Relaxed structures from a DFT study of these cases:
- Pt (Fm-3m)
- pseudomorphic Pt on Rh(110)

They can include metastable forms and reference structures, such as a clean host or a free molecule. Learned potentials proposed many of the starting structures, and made any amorphous part.

Whole layers (PtRh11, net moment 1.8 μB), relaxed in r2SCAN+rVV10 with the first 3 atoms held:
12
Lattice="2.6787 0 0 0 3.7882 0 0 0 35.4" pbc="T T F"
Rh 0 0 2
Rh 1.339 1.894 3.339
Rh 0 0 4.679
Rh 1.339 1.894 6.031
Rh 0 0 7.353
Rh 1.339 1.894 8.694
Rh 0 0 10.037
Rh 1.339 1.894 11.379
Rh 0 0 12.692
Rh 1.339 1.894 14.033
Rh 0 0 15.387
Pt 1.339 1.894 16.698

Whole layers (PtRh11), relaxed in PBEsol with the first 3 atoms held:
12
Lattice="2.673 0 0 0 3.7802 0 0 0 35.3253" pbc="T T F"
Rh 0 0 1.996
Rh 1.337 1.89 3.332
Rh 0 0 4.669
Rh 1.337 1.89 6.014
Rh 0 0 7.331
Rh 1.337 1.89 8.671
Rh 0 0 10.009
Rh 1.337 1.89 11.35
Rh 0 0 12.665
Rh 1.337 1.89 13.997
Rh 0 0 15.352
Pt 1.337 1.89 16.653

Whole layers (PtRh11), relaxed in rev-vdW-DF2 with the first 3 atoms held:
12
Lattice="2.6953 0 0 0 3.8117 0 0 0 35.6195" pbc="T T F"
Rh 0 0 2.012
Rh 1.348 1.906 3.36
Rh 0 0 4.708
Rh 1.348 1.906 6.066
Rh 0 0 7.393
Rh 1.348 1.906 8.744
Rh 0 0 10.093
Rh 1.348 1.906 11.444
Rh 0 0 12.769
Rh 1.348 1.906 14.115
Rh 0 0 15.477
Pt 1.348 1.906 16.801

Whole layers (PtRh11), relaxed in RPBE with the first 3 atoms held:
12
Lattice="2.725 0 0 0 3.8538 0 0 0 36.0131" pbc="T T F"
Rh 0 0 2.035
Rh 1.363 1.927 3.397
Rh 0 0 4.76
Rh 1.363 1.927 6.135
Rh 0 0 7.475
Rh 1.363 1.927 8.839
Rh 0 0 10.206
Rh 1.363 1.927 11.572
Rh 0 0 12.908
Rh 1.363 1.927 14.27
Rh 0 0 15.649
Pt 1.363 1.927 16.98

Whole layers (Pt2Rh11), relaxed in PBEsol with the first 3 atoms held:
13
Lattice="2.673 0 0 0 3.7802 0 0 0 35.3253" pbc="T T F"
Rh 0 0 1.996
Rh 1.337 1.89 3.332
Rh 0 0 4.669
Rh 1.336 1.89 6.019
Rh 0 0 7.323
Rh 1.336 1.89 8.676
Rh 2.673 0 10.013
Rh 1.336 1.89 11.334
Rh 2.672 0 12.689
Rh 1.336 1.89 13.997
Rh 2.673 0 15.325
Pt 1.336 1.89 16.748
Pt 2.672 0 18.087

Whole layers (Pt2Rh11), relaxed in rev-vdW-DF2 with the first 3 atoms held:
13
Lattice="2.6953 0 0 0 3.8117 0 0 0 35.6195" pbc="T T F"
Rh 0 0 2.012
Rh 1.348 1.906 3.36
Rh 0 0 4.708
Rh 1.348 1.906 6.07
Rh 0 0 7.384
Rh 1.348 1.906 8.748
Rh 0 0 10.096
Rh 1.347 1.906 11.427
Rh 0 0 12.793
Rh 1.348 1.906 14.111
Rh 0.001 0 15.451
Pt 1.349 1.906 16.886
Pt 0.001 0 18.25

Whole layers (Pt2Rh11), relaxed in RPBE with the first 3 atoms held:
13
Lattice="2.725 0 0 0 3.8538 0 0 0 36.0131" pbc="T T F"
Rh 0 0 2.035
Rh 1.363 1.927 3.397
Rh 0 0 4.76
Rh 1.363 1.927 6.138
Rh 0 0 7.465
Rh 1.362 1.927 8.845
Rh 0 0 10.208
Rh 1.362 1.927 11.553
Rh 0 0 12.936
Rh 1.363 1.927 14.265
Rh 0.001 0 15.621
Pt 1.363 1.927 17.073
Pt 0.001 0 18.438

Whole layers (Pt2Rh11, net moment 1.4 μB), relaxed in r2SCAN+rVV10 with the first 3 atoms held:
13
Lattice="2.6787 0 0 0 3.7882 0 0 0 35.4" pbc="T T F"
Rh 0 0 2
Rh 1.339 1.894 3.339
Rh 0 0 4.679
Rh 1.339 1.894 6.034
Rh 2.678 0 7.341
Rh 1.339 1.894 8.698
Rh 2.677 0 10.037
Rh 1.338 1.894 11.357
Rh 2.677 0 12.717
Rh 1.337 1.894 14.026
Rh 2.677 0 15.359
Pt 1.338 1.894 16.787
Pt 2.677 0 18.137

Whole layers (Pt2Rh11, net moment 1.5 μB), relaxed in r2SCAN+rVV10 with the first 3 atoms held:
13
Lattice="2.6787 0 0 0 3.7882 0 0 0 35.4" pbc="T T F"
Rh 0 0 2
Rh 1.339 1.894 3.339
Rh 0 0 4.679
Rh 1.339 1.894 6.035
Rh 0 0 7.344
Rh 1.339 1.894 8.694
Rh 0 0 10.042
Rh 1.339 1.894 11.355
Rh 0 0 12.705
Rh 1.339 1.894 14.028
Rh 0 0 15.382
Pt 1.339 1.894 16.747
Pt 1.339 0 18.45

Whole layers (Pt2Rh11, net moment 1.3 μB), relaxed in r2SCAN+rVV10 with the first 3 atoms held:
13
Lattice="2.6787 0 0 0 3.7882 0 0 0 35.4" pbc="T T F"
Rh 0 0 2
Rh 1.339 1.894 3.339
Rh 0 0 4.679
Rh 1.339 1.894 6.035
Rh 0 0 7.339
Rh 1.339 1.894 8.699
Rh 0 0 10.03
Rh 1.339 1.894 11.353
Rh 0 0 12.701
Rh 1.339 1.894 14.051
Rh 0 0 15.311
Pt 0 1.894 17.037
Pt 1.339 0 18.309

Whole layers (Pt2Rh11, net moment 1.2 μB), relaxed in r2SCAN+rVV10 with the first 3 atoms held:
13
Lattice="2.6787 0 0 0 3.7882 0 0 0 35.4" pbc="T T F"
Rh 0 0 2
Rh 1.339 1.894 3.339
Rh 0 0 4.679
Rh 1.339 1.894 6.035
Rh 0 0 7.338
Rh 1.339 1.894 8.697
Rh 0 0 10.031
Rh 1.339 1.894 11.357
Rh 0 0 12.702
Rh 1.339 1.894 14.064
Rh 0 0 15.301
Pt 0 1.894 16.975
Pt 0 0 18.688

Whole layers (Pt3Rh11), relaxed in PBEsol with the first 3 atoms held:
14
Lattice="2.673 0 0 0 3.7802 0 0 0 35.3253" pbc="T T F"
Rh 0 0 1.996
Rh 1.337 1.89 3.332
Rh 0 0 4.669
Rh 1.336 1.89 6.017
Rh 2.672 0 7.328
Rh 1.335 1.89 8.671
Rh 2.672 0 10.014
Rh 1.335 1.89 11.342
Rh 2.671 0 12.674
Rh 1.335 1.89 14.009
Rh 2.671 0 15.326
Pt 1.335 1.89 16.719
Pt 2.671 0 18.222
Pt 1.335 1.89 19.559

Whole layers (Pt3Rh11), relaxed in rev-vdW-DF2 with the first 3 atoms held:
14
Lattice="2.6953 0 0 0 3.8117 0 0 0 35.6195" pbc="T T F"
Rh 0 0 2.012
Rh 1.348 1.906 3.36
Rh 0 0 4.708
Rh 1.348 1.906 6.069
Rh 0 0 7.389
Rh 1.348 1.906 8.743
Rh 0.001 0 10.097
Rh 1.349 1.906 11.434
Rh 0.001 0 12.777
Rh 1.349 1.906 14.122
Rh 0.002 0 15.45
Pt 1.35 1.906 16.859
Pt 0.002 0 18.379
Pt 1.35 1.906 19.741

Whole layers (Pt3Rh11), relaxed in RPBE with the first 3 atoms held:
14
Lattice="2.725 0 0 0 3.8538 0 0 0 36.0131" pbc="T T F"
Rh 0 0 2.035
Rh 1.363 1.927 3.397
Rh 0 0 4.76
Rh 1.362 1.927 6.138
Rh 0 0 7.47
Rh 1.362 1.927 8.839
Rh 0 0 10.21
Rh 1.362 1.927 11.56
Rh 2.725 0 12.918
Rh 1.362 1.927 14.28
Rh 2.725 0 15.618
Pt 1.362 1.927 17.042
Pt 2.724 0 18.579
Pt 1.361 1.927 19.938

Whole layers (Pt3Rh11, net moment 1.5 μB), relaxed in r2SCAN+rVV10 with the first 3 atoms held:
14
Lattice="2.6787 0 0 0 3.7882 0 0 0 35.4" pbc="T T F"
Rh 0 0 2
Rh 1.339 1.894 3.339
Rh 0 0 4.679
Rh 1.339 1.894 6.034
Rh 2.678 0 7.349
Rh 1.338 1.894 8.696
Rh 2.677 0 10.036
Rh 1.337 1.894 11.369
Rh 2.676 0 12.7
Rh 1.336 1.894 14.032
Rh 2.675 0 15.367
Pt 1.335 1.894 16.795
Pt 2.673 0 18.231
Pt 2.668 1.894 19.936

Whole layers (Pt3Rh11, net moment 1.5 μB), relaxed in r2SCAN+rVV10 with the first 3 atoms held:
14
Lattice="2.6787 0 0 0 3.7882 0 0 0 35.4" pbc="T T F"
Rh 0 0 2
Rh 1.339 1.894 3.339
Rh 0 0 4.679
Rh 1.339 1.894 6.033
Rh 0 0 7.347
Rh 1.339 1.894 8.691
Rh 0 0 10.04
Rh 1.339 1.894 11.362
Rh 0 0 12.701
Rh 1.339 1.894 14.037
Rh 0 0 15.378
Pt 1.339 1.894 16.727
Pt 1.339 0 18.487
Pt 1.339 1.894 20.181

Whole layers (Pt3Rh11, net moment 1.5 μB), relaxed in r2SCAN+rVV10 with the first 3 atoms held:
14
Lattice="2.6787 0 0 0 3.7882 0 0 0 35.4" pbc="T T F"
Rh 0 0 2
Rh 1.339 1.894 3.339
Rh 0 0 4.679
Rh 1.339 1.894 6.034
Rh 2.677 0 7.348
Rh 1.338 1.894 8.694
Rh 2.676 0 10.041
Rh 1.337 1.894 11.367
Rh 2.675 0 12.702
Rh 1.335 1.894 14.04
Rh 2.675 0 15.358
Pt 1.335 1.894 16.76
Pt 2.674 0 18.271
Pt 1.334 1.894 19.616

Whole layers (Pt3Rh11, net moment 1.4 μB), relaxed in r2SCAN+rVV10 with the first 3 atoms held:
14
Lattice="2.6787 0 0 0 3.7882 0 0 0 35.4" pbc="T T F"
Rh 0 0 2
Rh 1.339 1.894 3.339
Rh 0 0 4.679
Rh 1.339 1.894 6.034
Rh 0 0 7.343
Rh 1.339 1.894 8.698
Rh 0 0 10.03
Rh 1.339 1.894 11.357
Rh 0 0 12.694
Rh 1.339 1.894 14.056
Rh 0 0 15.313
Pt 0 1.894 17.048
Pt 1.339 0 18.419
Pt 1.339 1.894 20.113

Whole layers (Pt3Rh11, net moment 1.7 μB), relaxed in r2SCAN+rVV10 with the first 3 atoms held:
14
Lattice="2.6787 0 0 0 3.7882 0 0 0 35.4" pbc="T T F"
Rh 0 0 2
Rh 1.339 1.894 3.339
Rh 0 0 4.679
Rh 1.339 1.894 6.035
Rh 0 0 7.341
Rh 1.339 1.894 8.697
Rh 0 0 10.034
Rh 1.339 1.894 11.358
Rh 0 0 12.696
Rh 1.339 1.894 14.064
Rh 0 0 15.301
Pt 0 1.894 16.975
Pt 0 0 18.847
Pt 1.339 1.894 20.041

Whole layers (Pt3Rh11, net moment 1.3 μB), relaxed in r2SCAN+rVV10 with the first 3 atoms held:
14
Lattice="2.6787 0 0 0 3.7882 0 0 0 35.4" pbc="T T F"
Rh 0 0 2
Rh 1.339 1.894 3.339
Rh 0 0 4.679
Rh 1.339 1.894 6.035
Rh 0 0 7.342
Rh 1.339 1.894 8.697
Rh 0 0 10.033
Rh 1.339 1.894 11.358
Rh 0 0 12.695
Rh 1.339 1.894 14.073
Rh 0 0 15.302
Pt 0 1.894 17.006
Pt 0 0 18.779
Pt 0 1.894 20.466

Whole layers (PtRh11, net moment 3 μB), relaxed in r2SCAN+rVV10 with the first 3 atoms held:
12
Lattice="2.6787 0 0 0 3.7882 0 0 0 35.4" pbc="T T F"
Rh 0 0 2
Rh 1.339 1.894 3.339
Rh 0 0 4.679
Rh 1.339 1.894 6.03
Rh 0 0 7.352
Rh 1.339 1.894 8.687
Rh 0 0 10.029
Rh 1.339 1.894 11.374
Rh 0 0 12.687
Rh 1.339 1.894 14.033
Pt 0 0 15.48
Rh 1.339 1.894 16.723

Whole layers (PtRh11), relaxed in PBEsol with the first 3 atoms held:
12
Lattice="2.673 0 0 0 3.7802 0 0 0 35.3253" pbc="T T F"
Rh 0 0 1.996
Rh 1.337 1.89 3.332
Rh 0 0 4.669
Rh 1.337 1.89 6.013
Rh 0 0 7.332
Rh 1.337 1.89 8.665
Rh 0 0 10.008
Rh 1.337 1.89 11.351
Rh 0 0 12.66
Rh 1.337 1.89 14.007
Pt 0 0 15.432
Rh 1.337 1.89 16.656

Whole layers (PtRh11), relaxed in rev-vdW-DF2 with the first 3 atoms held:
12
Lattice="2.6953 0 0 0 3.8117 0 0 0 35.6195" pbc="T T F"
Rh 0 0 2.012
Rh 1.348 1.906 3.36
Rh 0 0 4.708
Rh 1.348 1.906 6.065
Rh 0 0 7.394
Rh 1.348 1.906 8.738
Rh 0 0 10.091
Rh 1.348 1.906 11.445
Rh 0 0 12.764
Rh 1.348 1.906 14.123
Pt 0 0 15.563
Rh 1.348 1.906 16.803

Whole layers (PtRh11), relaxed in RPBE with the first 3 atoms held:
12
Lattice="2.725 0 0 0 3.8538 0 0 0 36.0131" pbc="T T F"
Rh 0 0 2.035
Rh 1.363 1.927 3.397
Rh 0 0 4.76
Rh 1.363 1.927 6.134
Rh 0 0 7.476
Rh 1.363 1.927 8.832
Rh 0 0 10.203
Rh 1.363 1.927 11.572
Rh 0 0 12.902
Rh 1.363 1.927 14.279
Pt 0 0 15.734
Rh 1.363 1.927 16.977
